Relaxed crystal structures

Ba2Mg3O5 (Pmmn), relaxed in r2SCAN:
{"group": "Pmmn", "origin": 2, "cell": {"a": 3.645, "b": 4.143, "c": 18.5}, "sites": [["Ba", "2a", 0.25, 0.25, 0.0743], ["Ba", "2a", 0.25, 0.25, 0.6426], ["Mg", "2a", 0.25, 0.25, 0.2485], ["Mg", "2a", 0.25, 0.25, 0.4666], ["Mg", "2a", 0.25, 0.25, 0.8188], ["O", "2a", 0.25, 0.25, 0.3575], ["O", "2a", 0.25, 0.25, 0.9291], ["O", "2b", 0.25, 0.75, 0.2328], ["O", "2b", 0.25, 0.75, 0.4821], ["O", "2b", 0.25, 0.75, 0.8028]]}

Ba2Mg3O5 (C2/m), relaxed in r2SCAN:
{"group": "C2/m", "cell": {"a": 11.823, "b": 3.434, "c": 8.043, "beta": 117.96}, "sites": [["Ba", "4i", 0.1886, 0, 0.749], ["Mg", "2a", 0, 0, 0], ["Mg", "4i", 0.0643, 0.5, 0.3167], ["O", "4i", 0.906, 0.5, 0.0721], ["O", "4i", 0.1381, 0, 0.2912], ["O", "2d", 0, 0.5, 0.5]]}

Ba2Mg3O5 (Cmcm), relaxed in r2SCAN:
{"group": "Cmcm", "cell": {"a": 4.085, "b": 138.705, "c": 4.085}, "sites": [["O", "4c", 0, 0.0077, 0.25], ["O", "4c", 0, 0.4923, 0.25], ["Mg", "4c", 0, 0.9923, 0.25], ["Mg", "4c", 0, 0.5077, 0.25], ["Mg", "4c", 0, 0.0232, 0.25], ["Mg", "4c", 0, 0.4768, 0.25], ["O", "4c", 0, 0.9768, 0.25], ["O", "4c", 0, 0.5232, 0.25], ["O", "4c", 0, 0.0386, 0.25], ["O", "4c", 0, 0.4614, 0.25], ["Mg", "4c", 0, 0.9614, 0.25], ["Mg", "4c", 0, 0.5386, 0.25], ["Mg", "4c", 0, 0.0541, 0.25], ["Mg", "4c", 0, 0.4461, 0.25], ["O", "4c", 0, 0.9459, 0.25], ["O", "4c", 0, 0.5541, 0.25], ["O", "4c", 0, 0.0693, 0.25], ["O", "4c", 0, 0.4304, 0.25], ["Mg", "4c", 0, 0.9304, 0.25], ["Mg", "4c", 0, 0.5696, 0.25], ["Mg", "4c", 0, 0.0892, 0.25], ["Mg", "4c", 0, 0.4163, 0.25], ["O", "4c", 0, 0.9137, 0.25], ["O", "4c", 0, 0.5863, 0.25], ["O", "4c", 0, 0.1048, 0.25], ["Ba", "4c", 0, 0.3953, 0.25], ["Ba", "4c", 0, 0.1236, 0.25], ["O", "4c", 0, 0.3766, 0.25], ["O", "4c", 0, 0.1432, 0.25], ["Ba", "4c", 0, 0.3569, 0.25], ["Ba", "4c", 0, 0.1625, 0.25], ["O", "4c", 0, 0.3375, 0.25], ["O", "4c", 0, 0.182, 0.25], ["Ba", "4c", 0, 0.318, 0.25], ["Ba", "4c", 0, 0.2014, 0.25], ["O", "4c", 0, 0.2986, 0.25], ["O", "4c", 0, 0.2209, 0.25], ["Ba", "4c", 0, 0.2792, 0.25], ["Ba", "4c", 0, 0.2403, 0.25], ["O", "4c", 0, 0.2597, 0.25]]}

Ba2Mg3O5 (C2/m), relaxed in r2SCAN:
{"group": "C2/m", "cell": {"a": 11.094, "b": 4.057, "c": 12.397, "beta": 88.01}, "sites": [["Ba", "4i", 0.0481, 0.5, 0.1376], ["Ba", "4i", 0.1324, 0.5, 0.4192], ["Mg", "4i", 0.8268, 0, 0.0552], ["Mg", "4i", 0.7703, 0.5, 0.2304], ["Mg", "4i", 0.9272, 0, 0.3429], ["O", "4i", 0.8002, 0.5, 0.063], ["O", "4i", 0.8027, 0, 0.2206], ["O", "4i", 0.8794, 0.5, 0.3613], ["O", "4i", 0.0937, 0, 0.2736], ["O", "2a", 0, 0, 0], ["O", "2c", 0, 0, 0.5]]}

Ba2Mg3O5 (Pmmm), relaxed in r2SCAN:
{"group": "Pmmm", "cell": {"a": 3.64, "b": 4.141, "c": 74.312}, "sites": [["O", "1a", 0, 0, 0], ["Ba", "1f", 0.5, 0.5, 0], ["Mg", "2q", 0, 0, 0.0272], ["O", "2r", 0, 0.5, 0.031], ["O", "2s", 0.5, 0, 0.04], ["Mg", "2t", 0.5, 0.5, 0.0438], ["O", "2t", 0.5, 0.5, 0.071], ["Ba", "2q", 0, 0, 0.071], ["Mg", "2t", 0.5, 0.5, 0.0982], ["O", "2s", 0.5, 0, 0.102], ["O", "2r", 0, 0.5, 0.111], ["Mg", "2q", 0, 0, 0.1148], ["O", "2q", 0, 0, 0.142], ["Ba", "2t", 0.5, 0.5, 0.142], ["Mg", "2q", 0, 0, 0.1692], ["O", "2r", 0, 0.5, 0.173], ["O", "2s", 0.5, 0, 0.182], ["Mg", "2t", 0.5, 0.5, 0.1858], ["O", "2t", 0.5, 0.5, 0.213], ["Ba", "2q", 0, 0, 0.213], ["Mg", "2t", 0.5, 0.5, 0.2402], ["O", "2s", 0.5, 0, 0.244], ["O", "2r", 0, 0.5, 0.253], ["Mg", "2q", 0, 0, 0.2568], ["O", "2q", 0, 0, 0.284], ["Ba", "2t", 0.5, 0.5, 0.284], ["Mg", "2q", 0, 0, 0.3112], ["O", "2r", 0, 0.5, 0.315], ["O", "2s", 0.5, 0, 0.324], ["Mg", "2t", 0.5, 0.5, 0.3278], ["O", "2t", 0.5, 0.5, 0.355], ["Ba", "2q", 0, 0, 0.355], ["Mg", "2t", 0.5, 0.5, 0.3822], ["O", "2s", 0.5, 0, 0.3861], ["O", "2r", 0, 0.5, 0.395], ["Mg", "2q", 0, 0, 0.3989], ["O", "2q", 0, 0, 0.4264], ["Ba", "2t", 0.5, 0.5, 0.4256], ["Ba", "2q", 0, 0, 0.4627], ["O", "2t", 0.5, 0.5, 0.4626], ["O", "1c", 0, 0, 0.5], ["Ba", "1h", 0.5, 0.5, 0.5]]}

Ba2Mg3O5 (Immm), relaxed in r2SCAN:
{"group": "Immm", "cell": {"a": 3.409, "b": 4.166, "c": 19.652}, "sites": [["Mg", "2a", 0, 0, 0], ["O", "2d", 0.5, 0, 0.5], ["Mg", "4i", 0, 0, 0.4273], ["O", "4i", 0, 0, 0.324], ["Ba", "4i", 0, 0, 0.1796], ["O", "4j", 0.5, 0, 0.0697]]}

Ba2Mg3O5 (Cmcm), relaxed in r2SCAN:
{"group": "Cmcm", "cell": {"a": 3.641, "b": 37.83, "c": 4.145}, "sites": [["Mg", "4c", 0, 0.0246, 0.25], ["O", "4c", 0, 0.9713, 0.25], ["O", "4c", 0, 0.5499, 0.25], ["Mg", "4c", 0, 0.4458, 0.25], ["O", "4c", 0, 0.3907, 0.25], ["Ba", "4c", 0, 0.1088, 0.25], ["O", "4c", 0, 0.1797, 0.25], ["Ba", "4c", 0, 0.319, 0.25], ["Mg", "4c", 0, 0.2335, 0.25], ["O", "4c", 0, 0.7588, 0.25]]}

Ba2Mg3O5 (Cmc21), relaxed in r2SCAN:
{"group": "Cmc2_1", "cell": {"a": 4.103, "b": 137.735, "c": 4.107}, "sites": [["Ba", "4a", 0, 0.1051, 0], ["Ba", "4a", 0, 0.1434, 0.0142], ["Ba", "4a", 0, 0.1822, 0.0163], ["Ba", "4a", 0, 0.2209, 0.0164], ["Ba", "4a", 0, 0.2597, 0.0164], ["Ba", "4a", 0, 0.2984, 0.0164], ["Ba", "4a", 0, 0.3372, 0.0162], ["Ba", "4a", 0, 0.3761, 0.0101], ["Mg", "4a", 0, 0.0077, 0.4452], ["Mg", "4a", 0, 0.0232, 0.9452], ["Mg", "4a", 0, 0.0387, 0.4452], ["Mg", "4a", 0, 0.0541, 0.9451], ["Mg", "4a", 0, 0.0698, 0.4448], ["Mg", "4a", 0, 0.084, 0.943], ["Mg", "4a", 0, 0.4107, 0.949], ["Mg", "4a", 0, 0.4302, 0.4455], ["Mg", "4a", 0, 0.4457, 0.9453], ["Mg", "4a", 0, 0.4613, 0.4452], ["Mg", "4a", 0, 0.4767, 0.9452], ["Mg", "4a", 0, 0.4923, 0.4452], ["O", "4a", 0, 0.0077, 0.9452], ["O", "4a", 0, 0.0232, 0.4452], ["O", "4a", 0, 0.0387, 0.9452], ["O", "4a", 0, 0.0543, 0.4451], ["O", "4a", 0, 0.0698, 0.9449], ["O", "4a", 0, 0.0865, 0.4444], ["O", "4a", 0, 0.1238, 0.9585], ["O", "4a", 0, 0.1628, 0.9369], ["O", "4a", 0, 0.2016, 0.9351], ["O", "4a", 0, 0.2403, 0.935], ["O", "4a", 0, 0.2791, 0.935], ["O", "4a", 0, 0.3178, 0.9347], ["O", "4a", 0, 0.3565, 0.9326], ["O", "4a", 0, 0.3949, 0.9382], ["O", "4a", 0, 0.4135, 0.4466], ["O", "4a", 0, 0.4304, 0.9455], ["O", "4a", 0, 0.4457, 0.4453], ["O", "4a", 0, 0.4613, 0.9452], ["O", "4a", 0, 0.4768, 0.4452], ["O", "4a", 0, 0.4923, 0.9452]]}

Ba2Mg3O5 (Immm), relaxed in r2SCAN:
{"group": "Immm", "cell": {"a": 4.086, "b": 4.089, "c": 140.984}, "sites": [["Mg", "2a", 0, 0, 0], ["Mg", "2c", 0.5, 0.5, 0], ["O", "2b", 0, 0.5, 0.5], ["O", "2d", 0.5, 0, 0.5], ["O", "4i", 0, 0, 0.0152], ["O", "4i", 0, 0, 0.4848], ["Mg", "4j", 0.5, 0, 0.0152], ["Mg", "4j", 0.5, 0, 0.4848], ["Mg", "4i", 0, 0, 0.0304], ["Mg", "4i", 0, 0, 0.4696], ["O", "4j", 0.5, 0, 0.0304], ["O", "4j", 0.5, 0, 0.4696], ["O", "4i", 0, 0, 0.0456], ["O", "4i", 0, 0, 0.4545], ["Mg", "4j", 0.5, 0, 0.0455], ["Mg", "4j", 0.5, 0, 0.4544], ["Mg", "4i", 0, 0, 0.0605], ["Mg", "4i", 0, 0, 0.439], ["O", "4j", 0.5, 0, 0.0609], ["O", "4j", 0.5, 0, 0.4393], ["O", "4i", 0, 0, 0.0781], ["O", "4i", 0, 0, 0.4243], ["Mg", "4j", 0.5, 0, 0.0753], ["Mg", "4j", 0.5, 0, 0.4217], ["Mg", "4i", 0, 0, 0.0932], ["O", "4j", 0.5, 0, 0.4074], ["O", "4i", 0, 0, 0.1072], ["Ba", "4i", 0, 0, 0.3935], ["Ba", "4i", 0, 0, 0.1257], ["O", "4i", 0, 0, 0.3744], ["O", "4i", 0, 0, 0.1449], ["Ba", "4i", 0, 0, 0.3552], ["Ba", "4i", 0, 0, 0.164], ["O", "4i", 0, 0, 0.3361], ["O", "4i", 0, 0, 0.1831], ["Ba", "4i", 0, 0, 0.3169], ["Ba", "4i", 0, 0, 0.2022], ["O", "4i", 0, 0, 0.2978], ["O", "4i", 0, 0, 0.2213], ["Ba", "4i", 0, 0, 0.2787], ["Ba", "4i", 0, 0, 0.2404], ["O", "4i", 0, 0, 0.2596]]}

Ba2Mg3O5 (P4/nmm), relaxed in r2SCAN:
{"group": "P4/nmm", "origin": 2, "cell": {"a": 3.926, "c": 18.176}, "sites": [["Ba", "2c", 0.25, 0.25, 0.1427], ["Ba", "2c", 0.25, 0.25, 0.5761], ["Mg", "2c", 0.25, 0.25, 0.3187], ["Mg", "2c", 0.25, 0.25, 0.7479], ["Mg", "2c", 0.25, 0.25, 0.9673], ["O", "2a", 0.75, 0.25, 0], ["O", "2c", 0.25, 0.25, 0.4307], ["O", "2c", 0.25, 0.25, 0.8575], ["O", "4f", 0.75, 0.25, 0.2852]]}

Ba2Mg3O5 (Cmcm), relaxed in r2SCAN:
{"group": "Cmcm", "cell": {"a": 4.058, "b": 70.208, "c": 4.058}, "sites": [["Mg", "4c", 0, 0.0155, 0.25], ["Mg", "4c", 0, 0.4849, 0.25], ["O", "4c", 0, 0.9846, 0.25], ["O", "4c", 0, 0.5153, 0.25], ["O", "4c", 0, 0.0455, 0.25], ["O", "4c", 0, 0.4537, 0.25], ["Mg", "4c", 0, 0.9538, 0.25], ["Mg", "4c", 0, 0.5462, 0.25], ["Mg", "4c", 0, 0.0854, 0.25], ["Mg", "4c", 0, 0.4257, 0.25], ["O", "4c", 0, 0.9205, 0.25], ["O", "4c", 0, 0.5795, 0.25], ["O", "4c", 0, 0.1162, 0.25], ["Ba", "4c", 0, 0.3841, 0.25], ["Ba", "4c", 0, 0.1534, 0.25], ["O", "4c", 0, 0.3469, 0.25], ["O", "4c", 0, 0.1924, 0.25], ["Ba", "4c", 0, 0.3078, 0.25], ["Ba", "4c", 0, 0.2307, 0.25], ["O", "4c", 0, 0.2695, 0.25]]}

Ba2Mg3O5 (Pmmn), relaxed in r2SCAN:
{"group": "Pmmn", "origin": 2, "cell": {"a": 3.646, "b": 4.143, "c": 36.998}, "sites": [["Mg", "2a", 0.25, 0.25, 0.017], ["O", "2b", 0.25, 0.75, 0.0088], ["O", "2a", 0.25, 0.25, 0.072], ["Ba", "2a", 0.25, 0.25, 0.9297], ["Ba", "2a", 0.25, 0.25, 0.1446], ["O", "2a", 0.25, 0.25, 0.8571], ["Mg", "2a", 0.25, 0.25, 0.8019], ["O", "2b", 0.25, 0.75, 0.7939], ["O", "2b", 0.25, 0.75, 0.2239], ["Mg", "2a", 0.25, 0.25, 0.2317], ["O", "2a", 0.25, 0.25, 0.2862], ["Ba", "2a", 0.25, 0.25, 0.7138], ["Mg", "2a", 0.25, 0.25, 0.3408], ["O", "2b", 0.25, 0.75, 0.3485], ["O", "2b", 0.25, 0.75, 0.6336], ["Mg", "2a", 0.25, 0.25, 0.6258], ["O", "2a", 0.25, 0.25, 0.5713], ["Ba", "2a", 0.25, 0.25, 0.4287], ["Mg", "2a", 0.25, 0.25, 0.5167], ["O", "2b", 0.25, 0.75, 0.5089]]}

Ba2Mg3O5 (Pmmn), relaxed in r2SCAN+rVV10:
{"group": "Pmmn", "origin": 2, "cell": {"a": 3.632, "b": 4.134, "c": 18.423}, "sites": [["Ba", "2a", 0.25, 0.25, 0.0742], ["Ba", "2a", 0.25, 0.25, 0.6427], ["Mg", "2a", 0.25, 0.25, 0.2484], ["Mg", "2a", 0.25, 0.25, 0.4666], ["Mg", "2a", 0.25, 0.25, 0.819], ["O", "2a", 0.25, 0.25, 0.3574], ["O", "2a", 0.25, 0.25, 0.9294], ["O", "2b", 0.25, 0.75, 0.2328], ["O", "2b", 0.25, 0.75, 0.4819], ["O", "2b", 0.25, 0.75, 0.8031]]}

Ba2Mg3O5 (Cmc21), relaxed in r2SCAN+rVV10:
{"group": "Cmc2_1", "cell": {"a": 4.088, "b": 137.348, "c": 4.09}, "sites": [["Ba", "4a", 0, 0.1051, -0.0111], ["Ba", "4a", 0, 0.1434, 0.0043], ["Ba", "4a", 0, 0.1822, 0.0077], ["Ba", "4a", 0, 0.2209, 0.0083], ["Ba", "4a", 0, 0.2597, 0.0084], ["Ba", "4a", 0, 0.2984, 0.0081], ["Ba", "4a", 0, 0.3372, 0.0073], ["Ba", "4a", 0, 0.376, 0], ["Mg", "4a", 0, 0.0078, 0.4462], ["Mg", "4a", 0, 0.0233, 0.9462], ["Mg", "4a", 0, 0.0388, 0.4462], ["Mg", "4a", 0, 0.0542, 0.9462], ["Mg", "4a", 0, 0.0699, 0.446], ["Mg", "4a", 0, 0.0841, 0.9447], ["Mg", "4a", 0, 0.4106, 0.9494], ["Mg", "4a", 0, 0.4301, 0.4466], ["Mg", "4a", 0, 0.4456, 0.9463], ["Mg", "4a", 0, 0.4612, 0.4463], ["Mg", "4a", 0, 0.4767, 0.9462], ["Mg", "4a", 0, 0.4922, 0.4462], ["O", "4a", 0, 0.0078, 0.9462], ["O", "4a", 0, 0.0233, 0.4462], ["O", "4a", 0, 0.0388, 0.9462], ["O", "4a", 0, 0.0543, 0.4462], ["O", "4a", 0, 0.0698, 0.9461], ["O", "4a", 0, 0.0866, 0.4458], ["O", "4a", 0, 0.1238, 0.9571], ["O", "4a", 0, 0.1628, 0.935], ["O", "4a", 0, 0.2016, 0.9332], ["O", "4a", 0, 0.2403, 0.9333], ["O", "4a", 0, 0.2791, 0.9331], ["O", "4a", 0, 0.3178, 0.9324], ["O", "4a", 0, 0.3565, 0.9296], ["O", "4a", 0, 0.3948, 0.9408], ["O", "4a", 0, 0.4134, 0.4475], ["O", "4a", 0, 0.4303, 0.9465], ["O", "4a", 0, 0.4457, 0.4463], ["O", "4a", 0, 0.4612, 0.9463], ["O", "4a", 0, 0.4767, 0.4462], ["O", "4a", 0, 0.4922, 0.9462]]}

Ba2Mg3O5 (Pmmn), relaxed in r2SCAN:
{"group": "Pmmn", "origin": 2, "cell": {"a": 3.676, "b": 4.13, "c": 75.202}, "sites": [["Mg", "2a", 0.25, 0.25, 0.9917], ["O", "2b", 0.25, 0.75, 0.9959], ["O", "2a", 0.25, 0.25, 0.9646], ["Ba", "2a", 0.25, 0.25, 0.0344], ["Mg", "2a", 0.25, 0.25, 0.0972], ["Mg", "2a", 0.25, 0.25, 0.8862], ["O", "2b", 0.25, 0.75, 0.1014], ["O", "2b", 0.25, 0.75, 0.8904], ["O", "2a", 0.25, 0.25, 0.0701], ["O", "2a", 0.25, 0.25, 0.8591], ["Ba", "2a", 0.25, 0.25, 0.1399], ["Ba", "2a", 0.25, 0.25, 0.929], ["Mg", "2a", 0.25, 0.25, 0.2026], ["Mg", "2a", 0.25, 0.25, 0.7807], ["O", "2b", 0.25, 0.75, 0.2069], ["O", "2b", 0.25, 0.75, 0.7849], ["O", "2a", 0.25, 0.25, 0.1756], ["O", "2a", 0.25, 0.25, 0.7536], ["Ba", "2a", 0.25, 0.25, 0.2454], ["Ba", "2a", 0.25, 0.25, 0.8235], ["Mg", "2a", 0.25, 0.25, 0.3082], ["Mg", "2a", 0.25, 0.25, 0.6752], ["O", "2b", 0.25, 0.75, 0.3123], ["O", "2b", 0.25, 0.75, 0.6794], ["O", "2a", 0.25, 0.25, 0.2811], ["O", "2a", 0.25, 0.25, 0.6482], ["Ba", "2a", 0.25, 0.25, 0.351], ["Ba", "2a", 0.25, 0.25, 0.718], ["O", "2a", 0.25, 0.25, 0.387], ["Ba", "2a", 0.25, 0.25, 0.6127], ["Mg", "2a", 0.25, 0.25, 0.4149], ["O", "2b", 0.25, 0.75, 0.4169], ["O", "2b", 0.25, 0.75, 0.5724], ["Mg", "2a", 0.25, 0.25, 0.5707], ["Mg", "2b", 0.25, 0.75, 0.5449], ["O", "2a", 0.25, 0.25, 0.5443], ["O", "2a", 0.25, 0.25, 0.467], ["Mg", "2b", 0.25, 0.75, 0.4673], ["Mg", "2a", 0.25, 0.25, 0.494], ["O", "2b", 0.25, 0.75, 0.4942]]}
